Relaxed structures: amorphous La45Ge23Nb20Ti12 oxide

A learned potential made each cell by melting and quenching, and DFT then relaxed it at 0 K.

A cell of the glass, with its volume free (Ge8La15Nb7O64Ti4), relaxed in r2SCAN+rVV10:
98
Lattice="11.1245 0 0 0 11.1245 0 0 0 11.1245" pbc="T T T"
O 10.878 4.866 0.007
O 7.677 8.526 0.04
O 5.093 8.656 0.036
O 0.857 9.663 0.771
O 5.984 2.932 0.913
O 2.124 7.282 1.014
La 8.261 1.91 1.06
Ti 3.978 3.065 1.204
O 2.008 3.19 1.165
La 1.222 1.149 1.328
O 10.123 7.83 1.435
O 8.488 4.353 1.514
O 6.348 6.568 1.457
O 6.051 10.983 1.452
Ge 10.248 4.427 1.577
O 4.143 4.796 1.721
O 10.464 2.633 1.906
Nb 0.713 8.199 1.909
O 3.418 9.726 1.885
O 3.666 1.38 2.151
Ge 4.511 10.979 2.376
La 4.278 7.419 2.472
O 9.893 10.606 2.594
La 6.446 4.482 2.748
O 10.964 5.185 2.986
O 7.52 2.236 3.246
La 8.338 8.74 3.225
O 5.996 8.694 3.502
O 2.308 6.606 3.643
O 0.542 8.845 3.68
O 1.097 0.861 3.758
O 2.507 3.638 3.866
O 4.733 0.002 4.101
Ti 10.844 10.774 4.118
O 4.792 5.727 4.222
La 0.023 3.164 4.341
Ge 3.139 5.176 4.376
O 7.35 10.698 4.368
Ge 8.005 1.192 4.535
O 9.063 6.994 4.476
O 9.773 1.24 4.646
La 3.189 1.695 4.951
La 0.488 6.777 5.096
O 5.135 2.969 5.18
O 7.362 4.756 5.155
Nb 5.733 9.727 5.211
O 9.608 9.887 5.342
O 3.923 9.012 5.468
Ge 8.688 5.807 5.676
O 10.081 4.771 5.782
O 2.46 5.342 6.043
O 6.84 8.304 6.031
O 7.506 1.874 6.055
O 0.896 10.249 6.053
O 1.41 2.854 6.301
Nb 6.381 3.618 6.378
Ti 2.602 9.53 6.634
O 1.95 7.826 6.84
O 5.8 10.76 6.764
O 3.06 0.336 6.913
O 10.541 7.991 6.858
Ti 10.434 9.873 6.947
O 5.404 4.869 7.34
O 8.334 6.412 7.322
Ge 1.57 4.118 7.488
Ge 7.607 8.061 7.598
La 3.956 6.666 7.726
O 0.437 5.536 7.813
O 10.101 0.538 7.899
O 7.464 3.392 8.02
O 5.218 1.921 8.101
O 8.625 9.43 8.089
La 7.676 0.868 8.167
O 3.654 9.352 8.203
Nb 4.29 0.289 8.354
Nb 0.495 7.449 8.437
O 2.885 4.577 8.546
O 0.433 3.143 8.787
O 6.366 7.752 8.785
O 0.524 9.361 8.805
La 9.471 4.762 9.111
Ge 10.671 1.663 9.182
O 5.922 10.693 9.345
O 2.141 7.153 9.393
La 5.618 3.842 9.591
O 10.202 7.193 9.596
O 9.142 2.397 9.784
O 3.33 0.324 9.915
O 7.43 5.488 10.171
O 4.741 6.082 10.165
O 0.028 0.637 10.494
La 2.793 9.176 10.494
La 9.906 9.481 10.53
O 3.752 3.159 10.579
Nb 6.366 6.886 10.717
O 8.107 11.074 10.727
La 2.165 5.043 10.872
Nb 6.479 10.003 10.982

A cell of the glass, with its volume free (Ge8La15Nb7O64Ti4), relaxed in r2SCAN+rVV10:
98
Lattice="11.1828 0 0 0 11.1828 0 0 0 11.1828" pbc="T T T"
O 7.905 6.855 0.101
O 2.154 8.514 0.148
O 7.446 9.582 0.082
La 1.233 1.474 0.525
O 10.338 9.578 0.494
O 3.71 5.777 0.562
O 8.194 1.804 0.842
Nb 0.416 8.244 0.929
O 3.547 1.124 1.031
Ti 2.383 4.581 0.977
Ge 7.043 8.121 0.981
O 1.078 5.823 1.262
O 5.336 7.965 1.313
La 3.647 9.919 1.445
O 6.436 4.893 1.48
O 10.011 4.047 1.716
O 1.222 10.328 1.862
La 8.512 10.756 1.933
Ge 9.332 2.51 2.056
La 6.001 2.622 2.113
O 10.501 1.147 2.166
O 1.422 3.356 2.238
O 3.89 3.751 2.159
O 7.947 8.426 2.481
O 10.865 7.641 2.628
O 6.253 0.261 2.82
La 4.661 6.059 2.76
O 2.65 7.892 2.876
O 1.769 1.224 3.392
O 8.255 2.296 3.423
Ti 0.51 11.03 3.384
Nb 2.787 2.882 3.549
La 0.229 5.258 3.487
O 4.325 9.944 3.701
O 9.952 10.052 3.668
O 4.389 1.765 3.883
Nb 9.383 7.98 3.939
O 2.599 4.774 4.124
O 9.238 6.098 4.066
O 5.619 4.397 4.382
Nb 5.449 0.273 4.532
Nb 3.084 8.712 4.451
O 1.465 9.826 4.489
O 4.264 7.257 4.861
O 7.166 10.689 5.137
O 10.755 3.481 5.19
O 7.772 8.014 5.267
O 11.133 0.771 5.374
O 10.4 7.99 5.46
La 8.74 1.432 5.59
O 2.379 2.617 5.569
O 6.118 1.798 5.752
Ge 0.659 2.329 5.881
Nb 6.154 3.795 6.016
O 0.964 5.989 6.111
O 4.308 10.754 6.074
O 8.025 3.601 6.219
La 3.285 5.623 6.346
Ge 7.657 9.404 6.309
O 2.662 8.564 6.448
La 8.978 5.779 6.461
La 0.31 9.727 6.586
O 6.538 5.547 6.914
O 9.119 10.037 6.971
O 4.59 3.659 7.125
Ti 4.306 9.138 7.205
O 6.264 9.499 7.415
La 3.689 1.529 7.492
O 0.961 2.036 7.638
O 4.716 7.279 7.656
O 9.326 1.802 7.839
Ge 0.652 6.4 7.806
O 8.023 7.357 8.106
O 0.093 8.023 8.146
O 10.514 5.345 8.313
Ge 6.352 6.797 8.293
O 2.213 6.075 8.556
Ge 10.808 1.354 8.658
O 3.955 9.739 8.776
O 11.132 10.833 8.817
O 5.553 0.873 8.926
O 7.876 10.839 9.26
La 9.512 8.923 9.504
Nb 6.197 10.116 9.504
O 5.826 5.671 9.607
O 2.963 1.379 9.673
La 7.732 2.041 9.674
O 6.006 8.221 9.652
La 3.667 7.21 10.024
O 10.603 2.144 10.217
O 8.279 4.246 10.31
Ge 4.456 1.26 10.606
La 10.657 4.81 10.655
O 1.669 3.733 10.79
O 10.817 7.238 10.763
O 5.641 2.53 10.957
Ti 6.996 5.28 11.006
O 5.167 10.778 11.014

A cell of the glass, with its volume free (Ge8La17Nb7O67Ti4), relaxed in r2SCAN+rVV10:
103
Lattice="11.3937 0 0 0 11.3937 0 0 0 11.3937" pbc="T T T"
O 0.521 1.323 0.06
O 7.475 1.906 0.076
O 10.442 3.898 0.062
O 8.001 5.018 0.078
La 0.602 5.766 0.19
La 2.815 2.102 0.336
O 3.093 6.781 0.464
Ge 8.517 6.651 0.552
O 6.6 10.665 0.578
O 1.949 10.381 0.737
Ge 11.003 2.533 0.939
Nb 2.581 8.63 0.953
O 10.094 6.716 1.315
O 4.382 9.284 1.417
La 6.654 3.661 1.513
O 4.38 4.729 1.547
O 7.093 7.032 1.548
O 10.586 10.46 1.643
O 1.064 3.383 1.659
Nb 4.864 11.225 1.691
La 8.524 0.033 2.05
O 9.947 2.023 2.215
O 3.334 0.825 2.328
O 1.497 8.318 2.404
O 6 1.151 2.478
O 1.958 5.556 2.938
La 0.816 10.636 3.037
O 4.404 7.164 3.102
O 8.033 9.354 3.199
Ti 1.516 3.63 3.44
Nb 3.795 5.523 3.439
O 7.779 3.247 3.731
O 5.747 4.855 3.714
O 3.297 3.459 3.804
La 6.675 7.302 3.802
O 4.622 10.481 3.868
O 1.037 1.779 3.995
La 11.338 6.838 3.979
O 9.36 0.124 4.414
O 0.274 4.383 4.448
La 4.284 1.41 4.54
O 9.279 5.544 4.538
O 10.674 9.129 4.54
La 9.913 2.789 4.635
Nb 8.848 9.713 4.841
Ge 6.678 3.919 4.914
O 8.297 7.842 5.347
O 6.962 10.501 5.308
Ge 5.29 9.861 5.393
O 3.672 5.704 5.453
O 1.611 7.701 5.458
O 1.346 10.905 5.476
Ge 1.342 1.218 5.682
O 5.368 8.172 5.722
O 5.964 2.565 5.755
O 7.05 5.258 6.011
Ti 8.835 6.18 6.124
O 2.794 1.87 6.387
Ge 2.486 6.585 6.442
O 10.5 7.152 6.505
O 0.13 2.091 6.56
O 8.987 2.065 6.612
O 4.755 11.038 6.619
La 7.221 0.739 6.938
O 1.313 5.298 7.035
La 0.156 9.385 6.952
O 8.902 9.842 7.01
O 9.761 4.986 7.349
La 5.545 6.084 7.768
Ge 11.213 6.099 7.806
O 3.424 7.172 7.844
O 7.807 7.188 7.912
Ti 10.27 1.471 7.971
O 4.134 4.115 8.093
La 1.812 3.274 8.213
O 0.944 7.495 8.221
O 11.114 11.358 8.354
Nb 8.444 8.794 8.628
O 1.989 9.856 8.569
O 6.712 3.934 8.711
La 4.011 11.045 8.91
O 5.927 1.177 8.984
O 8.572 1.199 8.965
O 10.972 2.731 9.003
O 10.184 8.842 9.129
Nb 5.176 2.994 9.166
Ti 2.356 8.234 9.205
O 6.989 9.989 9.234
O 3.304 1.866 9.346
La 9.047 4.054 9.518
O 11.01 5.631 9.505
O 3.913 8.91 10.052
O 5.141 6.122 10.225
Nb 7.482 0.397 10.393
O 2.506 4.448 10.642
O 8.18 7.791 10.596
La 11.305 10.405 10.744
O 1.292 8.201 10.808
O 4.987 3.425 10.968
O 9.019 11.027 10.994
La 5.924 8.351 11.218
Ge 3.97 5.302 11.269
O 4.375 0.389 11.357

A cell of the glass, with its volume free (Ge8La15Nb7O64Ti4), relaxed in r2SCAN+rVV10:
98
Lattice="11.371 0 0 0 11.371 0 0 0 11.371" pbc="T T T"
O 2.985 7.44 0.113
Nb 4.376 6.2 0.186
Ge 10.552 0.029 0.418
O 0.909 0.254 0.396
O 11.27 4.018 0.589
O 5.989 7.264 0.887
O 8.549 7.75 0.86
O 7.747 10.525 1.004
La 5.17 2.301 1.103
Nb 10.424 8.106 1.2
O 0.612 9.148 1.675
O 7.719 1.987 1.849
O 2.987 2.76 1.925
O 10.104 0.322 2.13
O 4.153 5.943 2.149
Ge 8.268 0.339 2.167
O 6.43 4.28 2.213
O 9.112 4.4 2.16
Ti 10.832 4.769 2.183
O 11.225 6.573 2.205
O 5.188 0.198 2.327
La 7.091 8.838 2.714
La 2.279 7.753 2.77
O 9.511 8.666 3.006
Ge 5.581 5.493 3.155
O 2.828 10.149 3.213
Ti 7.916 3.39 3.393
O 7.787 11.046 3.675
La 0.738 11.107 3.728
O 0.142 4.26 3.84
Nb 4.376 11.042 3.825
O 6.259 6.886 3.94
La 2.653 3.507 4.033
O 9.347 2.358 4.158
O 2.437 6.165 4.348
O 5.187 9.399 4.314
O 0.861 1.919 4.358
O 6.697 2.425 4.36
O 0.632 8.531 4.374
O 4.893 4.57 4.528
Ge 10.253 8.819 4.603
O 7.73 4.703 4.722
O 3.442 1.128 4.797
Ge 10.843 2.776 5.018
O 10.24 10.477 5.136
O 5.772 0.277 5.439
O 7.573 9.108 5.444
La 0.453 6.199 5.613
O 9.841 7.462 5.598
Ti 6.395 3.699 5.723
La 8.342 0.527 5.798
O 10.453 4.079 6.198
La 4.088 6.295 6.194
La 7.711 6.763 6.238
O 2.082 4.276 6.344
Nb 5.995 9.637 6.299
O 1.381 10.988 6.317
Ti 4.451 1.067 6.417
O 10.582 1.524 6.388
O 4.917 2.82 6.506
O 4.013 10.436 6.649
O 2.434 8.036 6.687
O 7.802 2.909 6.92
O 6.107 5.12 6.952
O 5.61 7.95 6.967
Nb 2.341 9.718 7.349
Ge 9.201 3.852 7.494
O 6.821 10.676 7.577
Nb 11.256 0.193 7.672
O 9.017 5.586 7.78
O 0.791 6.098 7.937
Ge 1.967 4.754 8.033
O 9.515 11.056 8.032
O 4.338 1.246 8.305
O 3.582 5.368 8.315
O 0.7 9.703 8.426
La 5.288 3.832 8.939
O 0.653 1.072 9.002
O 9.723 3.345 9.072
O 3.16 10.154 9.202
O 1.355 3.919 9.414
O 7.765 8.147 9.541
Ge 4.302 0.116 9.664
La 10.772 5.507 9.689
La 7.955 10.531 9.841
O 5.73 6.078 10.095
O 5.758 10.849 10.27
O 6.496 2.851 10.582
O 8.517 5.495 10.689
La 1.406 9.356 10.69
Nb 7.368 6.936 10.821
O 9.453 0.988 10.863
O 3.659 1.211 10.885
O 11.272 7.389 11.034
La 1.726 2.483 11.219
O 3.964 4.422 11.154
O 10.261 9.748 11.215
La 8.645 3.157 11.264

A cell of the glass, with its volume free (Ge8La16Nb6O65Ti5), relaxed in r2SCAN+rVV10:
100
Lattice="11.2443 0 0 0 11.2443 0 0 0 11.2443" pbc="T T T"
O 4.229 7.727 0.183
La 5.772 9.504 0.285
O 1.276 0.628 0.432
O 11.216 6.092 0.512
O 7.331 7.705 0.581
O 5.832 0.752 0.702
O 7.818 2.607 0.838
Ge 11.08 4.349 0.862
Ti 11.21 10.595 0.892
O 10.797 8.728 1.037
O 9.695 0.292 1.114
O 3.532 5.386 1.065
O 1.278 3.611 1.456
O 7.209 5.344 1.667
O 2.017 7.847 1.708
Ge 3.65 7.021 1.799
Ge 8.139 3.967 1.996
O 3.898 2.263 2.109
O 9.887 4.157 2.138
Ge 4.912 0.885 2.284
Nb 11.075 7.259 2.265
Ti 7.402 7.675 2.376
O 5.352 7.42 2.458
O 7.337 9.501 2.59
O 4.302 10.519 2.559
O 0.575 10.784 2.75
O 9.251 7.167 2.769
La 8.541 0.659 3.057
O 0.686 5.734 3.195
La 2.838 4.271 3.254
O 6.235 1.068 3.458
O 8.076 3.16 3.557
O 3.257 6.668 3.618
Ge 0.748 0.886 3.827
La 2.402 9.225 3.785
O 5.321 5.023 3.917
O 0.234 8.16 3.892
O 1.746 2.286 4.017
O 10.44 1.397 4.466
O 6.922 7.475 4.468
Nb 5.14 6.762 4.575
O 4.342 8.573 4.791
La 5.996 9.995 4.777
O 1.799 0.029 5.049
La 6.168 3.106 5.019
Ti 1.01 6.432 4.985
O 8.523 10.481 5.1
O 3.866 3.172 5.161
La 9.876 3.856 5.251
Ti 3.114 1.531 5.409
O 1.913 4.999 5.524
O 10.59 6.131 5.631
La 9.487 8.222 5.636
O 4.615 0.565 5.652
O 1.835 7.84 5.944
O 8.089 1.915 5.977
O 7.876 4.481 6.442
O 4.65 6.148 6.382
Ge 8.324 0.298 6.529
O 11.154 9.484 6.59
La 0.325 0.735 6.993
O 0.056 3.323 7.007
O 5.786 8.548 6.954
O 2.708 1.864 7.106
O 6.822 10.869 7.155
La 3.223 4.305 7.313
Ge 1.374 8.773 7.429
O 5.673 3.067 7.471
O 9.452 0.164 7.813
O 8.552 8.377 7.805
Ti 4.663 7.319 7.913
O 1.888 10.452 8.002
La 4.87 0.808 8.123
Nb 7.47 3.638 8.08
O 3.105 8.152 8.167
O 9.191 2.946 8.538
Nb 6.916 9.206 8.451
Nb 11.057 3.925 8.829
O 10.38 5.553 8.817
O 0.568 7.919 8.768
O 4.092 5.864 9.037
O 0.46 1.409 9.154
O 1.68 4.271 9.333
O 7.22 4.906 9.312
O 6.054 7.687 9.293
O 5.487 10.269 9.364
O 6.985 1.785 9.504
O 3.296 0.982 9.877
La 9.787 8.158 9.898
Nb 1.748 11.09 9.911
La 9.418 1.044 10.031
O 7.992 9.757 10.003
La 2.217 7.067 10.273
O 10.946 10.356 10.261
O 2.257 9.5 10.585
O 10.548 3.392 10.737
O 5.134 3.404 10.92
La 5.787 5.829 10.963
Ge 6.374 2.229 11.083
La 2.773 2.868 11.157

A cell of the glass, with its volume free (Ge8La15Nb7O64Ti4), relaxed in r2SCAN+rVV10:
98
Lattice="11.3807 0 0 0 11.3807 0 0 0 11.3807" pbc="T T T"
O 5.253 1.125 0.089
Ti 1.55 1.253 0.143
O 9.75 4.163 0.077
La 5.133 6.011 0.076
O 7.151 10.669 0.203
O 3.983 9.888 0.265
O 6.82 4.445 0.538
O 1.077 5.316 0.497
O 0.392 11.161 0.841
O 6.446 7.826 0.935
Ge 2.676 8.814 0.952
Ge 4.264 0.066 1.075
Nb 7.012 1.248 1.331
O 3.392 7.276 1.328
O 0.821 2.819 1.365
O 2.839 1.005 1.577
O 9.678 6.452 1.622
O 8.64 0.497 1.954
O 3.692 4.78 1.955
Nb 1.866 5.915 2.126
La 8.46 4.601 2.258
O 0.95 7.475 2.292
O 2.399 9.834 2.44
O 5.355 0.015 2.463
O 6.78 2.565 2.515
Ge 0.825 10.697 2.5
O 0.34 0.862 3.17
Nb 0.321 2.795 3.229
O 0.758 4.802 3.214
La 6.317 8.978 3.217
O 8.537 9.092 3.331
O 9.943 3.065 3.487
O 5.863 5.944 3.492
Ge 4.275 5.187 3.584
O 11.323 9.71 3.629
La 10.189 7.483 3.655
O 2.925 6.281 3.955
La 3.7 1.625 4.083
La 9.275 11.178 4.089
O 8.547 5.845 4.308
O 1.633 2.739 4.599
O 4.468 8.87 4.696
O 6.903 10.743 4.728
O 4.227 3.905 4.752
La 2.09 8.583 4.871
O 2.317 11.288 5.029
Ti 6.948 6.122 5.055
O 0.541 7.003 5.302
O 8.21 1.466 5.531
O 6.768 7.834 5.558
O 10.884 0.846 5.767
O 5.225 1.684 5.83
La 1.518 4.969 5.775
Nb 6.653 0.543 6.133
Ge 1.024 0.139 6.162
Ti 4.936 8.917 6.459
O 6.793 5.222 6.579
O 10.835 4.165 6.821
O 0.538 9.881 6.755
O 3.314 5.944 6.904
O 9.105 9.148 6.876
O 3.216 9.001 6.998
O 5.656 10.462 7.17
La 5.013 3.834 7.332
La 9.545 1.909 7.353
O 2.568 3.34 7.567
O 1.577 0.719 7.744
O 5.323 7.587 7.764
Ge 10.409 9.739 7.82
O 7.423 0.888 7.9
La 7.722 7.447 7.935
Ge 10.351 4.93 8.294
Ge 3.92 6.665 8.371
O 4.346 1.592 8.622
O 9.833 6.528 8.621
O 10.051 11.286 8.63
Nb 2.593 1.989 8.787
O 9.168 3.729 8.896
La 2.014 9.55 9.019
O 11.192 8.848 9.114
O 6.434 3.235 9.18
O 4.574 5.291 9.268
O 0.33 4.728 9.443
La 6.058 0.025 9.456
O 6.964 9.021 9.543
O 3.124 7.612 9.578
O 7.38 5.829 9.798
O 2.341 0.309 10.237
Nb 7.651 4.042 10.212
O 2.123 2.825 10.488
O 11.194 1.853 10.607
La 9.67 0.004 11.063
Nb 0.105 3.732 11.054
La 10.82 7.244 11.057
O 7.892 1.92 11.154
O 1.334 8.77 11.263
Ti 7.462 8.916 11.261
O 9.289 8.991 11.285
